Relaxed structures: AgBi3S6

A uniaxial stress strained AgBi3S6 along [010]. Positive strain is tensile. Indices refer to the conventional cell of the ordered crystal (P-1). The atoms and the rest of the lattice relaxed, so that the only stress is the imposed one.

AgBi3S6 (P-1), relaxed in LDA (VASP):
{"group": "P-1", "cell": {"a": 4.12, "b": 6.907, "c": 8.514, "alpha": 89.54, "beta": 77.76, "gamma": 79.5}, "sites": [["Ag", "1a", 0, 0, 0], ["Bi", "1b", 0, 0, 0.5], ["Bi", "2i", 0.3308, 0.5368, 0.7768], ["S", "2i", 0.1433, 0.6854, 0.1023], ["S", "2i", 0.2124, 0.1517, 0.1971], ["S", "2i", 0.4024, 0.2768, 0.5223]]}

AgBi3S6 (P-1), relaxed in optPBE-vdW (VASP):
{"group": "P-1", "cell": {"a": 4.266, "b": 7.041, "c": 8.834, "alpha": 88.67, "beta": 77.12, "gamma": 80.12}, "sites": [["Ag", "1a", 0, 0, 0], ["Bi", "1b", 0, 0, 0.5], ["Bi", "2i", 0.3238, 0.5308, 0.7752], ["S", "2i", 0.1543, 0.6799, 0.0966], ["S", "2i", 0.1918, 0.1553, 0.1994], ["S", "2i", 0.4067, 0.2722, 0.5267]]}

AgBi3S6 (P-1), -1.6% uniaxial strain along [010], relaxed in r2SCAN (our DFT code):
{"group": "P-1", "cell": {"a": 4.273, "b": 6.841, "c": 8.813, "alpha": 88.58, "beta": 76.53, "gamma": 81.62}, "sites": [["Ag", "1a", 0, 0, 0], ["Bi", "1b", 0, 0, 0.5], ["Bi", "2i", 0.3293, 0.5299, 0.7753], ["S", "2i", 0.1568, 0.6803, 0.0968], ["S", "2i", 0.1762, 0.1604, 0.1995], ["S", "2i", 0.4189, 0.2683, 0.5312]]}

AgBi3S6 (P-1), -1.6% uniaxial strain along [010], relaxed in PBEsol (our DFT code):
{"group": "P-1", "cell": {"a": 4.222, "b": 6.811, "c": 8.637, "alpha": 89.16, "beta": 77.21, "gamma": 80.93}, "sites": [["Ag", "1a", 0, 0, 0], ["Bi", "1b", 0, 0, 0.5], ["Bi", "2i", 0.3318, 0.5339, 0.7764], ["S", "2i", 0.1518, 0.6825, 0.1003], ["S", "2i", 0.1937, 0.1591, 0.1982], ["S", "2i", 0.4152, 0.2721, 0.5252]]}

AgBi3S6 (P-1), -1.6% uniaxial strain along [010], relaxed in optPBE-vdW (VASP):
{"group": "P-1", "cell": {"a": 4.307, "b": 6.929, "c": 8.881, "alpha": 88.67, "beta": 76.78, "gamma": 80.6}, "sites": [["Ag", "1a", 0, 0, 0], ["Bi", "1b", 0, 0, 0.5], ["Bi", "2i", 0.3263, 0.5306, 0.7751], ["S", "2i", 0.1557, 0.6791, 0.0972], ["S", "2i", 0.1874, 0.1569, 0.1995], ["S", "2i", 0.4106, 0.2713, 0.5276]]}

AgBi3S6 (P-1), -0.8% uniaxial strain along [010], relaxed in r2SCAN (our DFT code):
{"group": "P-1", "cell": {"a": 4.25, "b": 6.897, "c": 8.794, "alpha": 88.62, "beta": 76.71, "gamma": 81.3}, "sites": [["Ag", "1a", 0, 0, 0], ["Bi", "1b", 0, 0, 0.5], ["Bi", "2i", 0.3281, 0.5299, 0.7754], ["S", "2i", 0.1559, 0.6807, 0.0965], ["S", "2i", 0.1789, 0.1592, 0.1996], ["S", "2i", 0.4161, 0.2692, 0.5305]]}

AgBi3S6 (P-1), -0.8% uniaxial strain along [010], relaxed in PBEsol (our DFT code):
{"group": "P-1", "cell": {"a": 4.198, "b": 6.866, "c": 8.616, "alpha": 89.16, "beta": 77.38, "gamma": 80.68}, "sites": [["Ag", "1a", 0, 0, 0], ["Bi", "1b", 0, 0, 0.5], ["Bi", "2i", 0.331, 0.5341, 0.7765], ["S", "2i", 0.1507, 0.683, 0.1], ["S", "2i", 0.1961, 0.158, 0.1984], ["S", "2i", 0.4128, 0.2727, 0.5248]]}

AgBi3S6 (P-1), -0.8% uniaxial strain along [010], relaxed in optPBE-vdW (VASP):
{"group": "P-1", "cell": {"a": 4.287, "b": 6.986, "c": 8.857, "alpha": 88.68, "beta": 76.96, "gamma": 80.33}, "sites": [["Ag", "1a", 0, 0, 0], ["Bi", "1b", 0, 0, 0.5], ["Bi", "2i", 0.325, 0.5306, 0.7751], ["S", "2i", 0.1548, 0.6795, 0.0969], ["S", "2i", 0.1897, 0.1561, 0.1994], ["S", "2i", 0.4084, 0.2719, 0.527]]}

AgBi3S6 (P-1), +0.8% uniaxial strain along [010], relaxed in r2SCAN (our DFT code):
{"group": "P-1", "cell": {"a": 4.198, "b": 7.008, "c": 8.761, "alpha": 88.68, "beta": 77.09, "gamma": 80.86}, "sites": [["Ag", "1a", 0, 0, 0], ["Bi", "1b", 0, 0, 0.5], ["Bi", "2i", 0.3255, 0.5302, 0.7757], ["S", "2i", 0.1551, 0.6814, 0.0956], ["S", "2i", 0.1836, 0.157, 0.1999], ["S", "2i", 0.4121, 0.2706, 0.53]]}

AgBi3S6 (P-1), +0.8% uniaxial strain along [010], relaxed in PBEsol (our DFT code):
{"group": "P-1", "cell": {"a": 4.145, "b": 6.977, "c": 8.584, "alpha": 89.19, "beta": 77.71, "gamma": 80.34}, "sites": [["Ag", "1a", 0, 0, 0], ["Bi", "1b", 0, 0, 0.5], ["Bi", "2i", 0.329, 0.5346, 0.7767], ["S", "2i", 0.1496, 0.6841, 0.099], ["S", "2i", 0.2002, 0.1562, 0.1988], ["S", "2i", 0.4091, 0.2737, 0.5249]]}

AgBi3S6 (P-1), +0.8% uniaxial strain along [010], relaxed in optPBE-vdW (VASP):
{"group": "P-1", "cell": {"a": 4.242, "b": 7.098, "c": 8.816, "alpha": 88.67, "beta": 77.27, "gamma": 80.0}, "sites": [["Ag", "1a", 0, 0, 0], ["Bi", "1b", 0, 0, 0.5], ["Bi", "2i", 0.3227, 0.531, 0.7753], ["S", "2i", 0.1541, 0.6804, 0.0962], ["S", "2i", 0.1934, 0.1547, 0.1996], ["S", "2i", 0.4054, 0.2725, 0.5268]]}

AgBi3S6 (P-1), +1.6% uniaxial strain along [010], relaxed in r2SCAN (our DFT code):
{"group": "P-1", "cell": {"a": 4.181, "b": 7.064, "c": 8.737, "alpha": 88.65, "beta": 77.25, "gamma": 80.52}, "sites": [["Ag", "1a", 0, 0, 0], ["Bi", "1b", 0, 0, 0.5], ["Bi", "2i", 0.3241, 0.5301, 0.7756], ["S", "2i", 0.1543, 0.6815, 0.0954], ["S", "2i", 0.1863, 0.1559, 0.1998], ["S", "2i", 0.4095, 0.271, 0.5295]]}

AgBi3S6 (P-1), +1.6% uniaxial strain along [010], relaxed in PBEsol (our DFT code):
{"group": "P-1", "cell": {"a": 4.124, "b": 7.032, "c": 8.563, "alpha": 89.17, "beta": 77.86, "gamma": 80.05}, "sites": [["Ag", "1a", 0, 0, 0], ["Bi", "1b", 0, 0, 0.5], ["Bi", "2i", 0.3278, 0.5348, 0.7766], ["S", "2i", 0.1486, 0.6843, 0.0986], ["S", "2i", 0.2029, 0.1551, 0.1988], ["S", "2i", 0.4065, 0.274, 0.5246]]}

AgBi3S6 (P-1), +1.6% uniaxial strain along [010], relaxed in LDA (VASP):
{"group": "P-1", "cell": {"a": 4.075, "b": 7.018, "c": 8.473, "alpha": 89.46, "beta": 78.05, "gamma": 79.0}, "sites": [["Ag", "1a", 0, 0, 0], ["Bi", "1b", 0, 0, 0.5], ["Bi", "2i", 0.3285, 0.5372, 0.7766], ["S", "2i", 0.1412, 0.6859, 0.1014], ["S", "2i", 0.2177, 0.1496, 0.1971], ["S", "2i", 0.3973, 0.2775, 0.522]]}

AgBi3S6 (P-1), +1.6% uniaxial strain along [010], relaxed in optPBE-vdW (VASP):
{"group": "P-1", "cell": {"a": 4.223, "b": 7.155, "c": 8.793, "alpha": 88.63, "beta": 77.42, "gamma": 79.77}, "sites": [["Ag", "1a", 0, 0, 0], ["Bi", "1b", 0, 0, 0.5], ["Bi", "2i", 0.3213, 0.5311, 0.7753], ["S", "2i", 0.1537, 0.6806, 0.0958], ["S", "2i", 0.1955, 0.1539, 0.1996], ["S", "2i", 0.4036, 0.2727, 0.5266]]}

AgBi3S6 (P-1), +1.6% uniaxial strain along [010], other dimensions held, relaxed in r2SCAN (our DFT code):
{"group": "P-1", "cell": {"a": 4.22, "b": 7.064, "c": 8.784, "alpha": 88.67, "beta": 76.92, "gamma": 81.02}, "sites": [["Ag", "1a", 0, 0, 0], ["Bi", "1b", 0, 0, 0.5], ["Bi", "2i", 0.3241, 0.5287, 0.776], ["S", "2i", 0.1556, 0.6818, 0.0946], ["S", "2i", 0.1771, 0.1587, 0.2002], ["S", "2i", 0.4137, 0.269, 0.5304]]}

AgBi3S6 (P-1), +1.6% uniaxial strain along [010], other dimensions held, relaxed in PBEsol (our DFT code):
{"group": "P-1", "cell": {"a": 4.172, "b": 7.032, "c": 8.601, "alpha": 89.19, "beta": 77.55, "gamma": 80.39}, "sites": [["Ag", "1a", 0, 0, 0], ["Bi", "1b", 0, 0, 0.5], ["Bi", "2i", 0.3283, 0.533, 0.7768], ["S", "2i", 0.1495, 0.6843, 0.098], ["S", "2i", 0.1935, 0.1582, 0.199], ["S", "2i", 0.4105, 0.272, 0.5247]]}

AgBi3S6 (P-1), +1.6% uniaxial strain along [010], other dimensions held, relaxed in optPBE-vdW (VASP):
{"group": "P-1", "cell": {"a": 4.266, "b": 7.155, "c": 8.836, "alpha": 88.68, "beta": 77.13, "gamma": 80.03}, "sites": [["Ag", "1a", 0, 0, 0], ["Bi", "1b", 0, 0, 0.5], ["Bi", "2i", 0.3211, 0.5294, 0.7755], ["S", "2i", 0.1545, 0.6806, 0.0952], ["S", "2i", 0.1876, 0.1563, 0.1998], ["S", "2i", 0.4066, 0.2711, 0.5269]]}
